Relaxed structures: AlSb/GaP0.1875Sb0.8125 on GaP0.1875Sb0.8125(001)

Each layer is strained to the substrate's lattice, and an alloy is one quasirandom cell.

Bulk GaP0.1875Sb0.8125, strained in its (001) plane (16 Ga, 3 P and 13 Sb atoms), relaxed in r2SCAN+rVV10:
32
Lattice="8.4612 0 0 0 8.4612 0 0 0 11.945" pbc="T T T"
Ga 0.031 4.235 0.705
Ga 4.199 4.211 0.744
Ga 0.147 0.005 0.875
Ga 4.073 0.028 0.906
P 2.084 0.032 2.29
Sb 6.365 0.021 2.271
Sb 2.091 4.215 2.285
Sb 6.373 4.198 2.276
Ga 2.101 6.497 3.618
Ga 1.993 1.983 3.742
Ga 6.347 6.367 3.77
Ga 6.511 2.073 3.888
P 0.066 2.049 5.226
Sb 4.205 2.069 5.221
Sb 0.046 6.372 5.231
Sb 4.175 6.402 5.226
Ga 0.041 4.065 6.564
Ga 0.133 0.123 6.71
Ga 4.209 4.229 6.681
Ga 4.079 0.015 6.835
P 2.083 0.032 8.163
Sb 6.361 0.025 8.167
Sb 2.094 4.212 8.181
Sb 6.378 4.204 8.176
Ga 2.087 6.504 9.546
Ga 2.11 1.97 9.577
Ga 6.341 2.083 9.747
Ga 6.365 6.378 9.707
Sb 0.051 2.064 11.198
Sb 4.17 2.063 11.199
Sb 0.051 6.406 11.198
Sb 4.175 6.401 11.198

A superlattice of the two layers (24 Al, 24 Ga, 5 P and 43 Sb atoms), relaxed in r2SCAN:
96
Lattice="8.4612 0 0 0 8.4612 0 0 0 36.94" pbc="T T T"
Al 8.459 0.162 0.736
Al 0.042 4.054 0.691
Al 4.187 4.226 0.846
Al 4.242 0.007 0.899
Sb 6.387 4.199 2.321
Sb 2.073 0.028 2.393
Sb 6.397 0.031 2.401
Sb 2.068 4.194 2.401
Al 2.07 6.345 3.944
Al 6.394 6.325 3.92
Al 2.113 2.108 4.012
Al 6.349 2.137 3.984
Sb 4.237 6.34 5.484
Sb 4.238 2.117 5.571
Sb 8.455 2.119 5.582
Sb 8.456 6.34 5.572
Al 4.231 4.252 7.124
Al 4.234 8.437 7.12
Al 0.001 4.231 7.16
Al 8.457 8.458 7.153
Sb 2.125 4.236 8.726
Sb 6.338 4.235 8.726
Sb 2.123 8.454 8.727
Sb 6.337 8.454 8.726
Al 2.12 2.119 10.313
Al 6.343 2.114 10.306
Al 2.116 6.34 10.321
Al 6.345 6.344 10.314
Sb 4.236 2.122 11.9
Sb 8.457 2.121 11.902
Sb 4.235 6.338 11.901
Sb 8.456 6.338 11.901
Al 4.254 4.231 13.498
Al 8.438 4.234 13.506
Al 0.004 8.455 13.479
Al 4.227 8.46 13.47
Sb 2.121 4.239 15.051
Sb 6.34 4.238 15.139
Sb 2.122 8.451 15.062
Sb 6.339 8.452 15.051
Al 2.115 2.123 16.62
Al 6.343 2.069 16.673
Al 2.142 6.337 16.656
Al 6.324 6.392 16.706
Sb 0.023 2.087 18.219
Sb 4.203 2.083 18.228
Sb 0.026 6.38 18.225
Sb 4.209 6.37 18.317
Ga 8.443 4.233 19.72
Ga 0.15 0.005 19.835
Ga 4.247 4.181 19.794
Ga 4.071 0.045 19.899
P 2.077 0.038 21.278
Sb 6.374 0.031 21.264
Sb 2.082 4.208 21.264
Sb 6.381 4.193 21.347
Ga 2.101 6.493 22.609
Ga 1.988 1.988 22.746
Ga 6.35 6.39 22.792
Ga 6.523 2.056 22.92
Sb 4.202 2.065 24.235
Sb 0.055 6.378 24.246
Sb 4.17 6.408 24.238
P 0.074 2.045 24.255
Ga 0.043 4.069 25.588
Ga 0.139 0.12 25.74
Ga 4.209 4.23 25.696
Ga 4.075 0.016 25.858
P 2.086 0.032 27.194
Sb 6.36 0.026 27.197
Sb 2.097 4.214 27.209
Sb 6.375 4.206 27.203
Ga 2.112 1.968 28.612
Ga 2.09 6.509 28.581
Ga 6.363 6.379 28.744
Ga 6.341 2.086 28.785
Sb 0.055 2.062 30.239
Sb 4.167 2.059 30.243
Sb 0.054 6.414 30.236
Sb 4.172 6.407 30.24
Ga 0.05 4.239 31.682
Ga 4.181 4.213 31.723
Ga 0.14 0.008 31.878
Ga 4.074 0.028 31.911
Sb 6.372 4.201 33.216
P 2.081 0.032 33.302
Sb 6.362 0.017 33.293
Sb 2.091 4.226 33.295
Ga 2.097 6.506 34.653
Ga 1.998 1.987 34.757
Ga 6.349 6.324 34.752
Ga 6.491 2.119 34.858
P 0.035 2.085 36.222
Sb 4.218 2.093 36.243
Sb 4.197 6.372 36.245
Sb 0.022 6.361 36.258
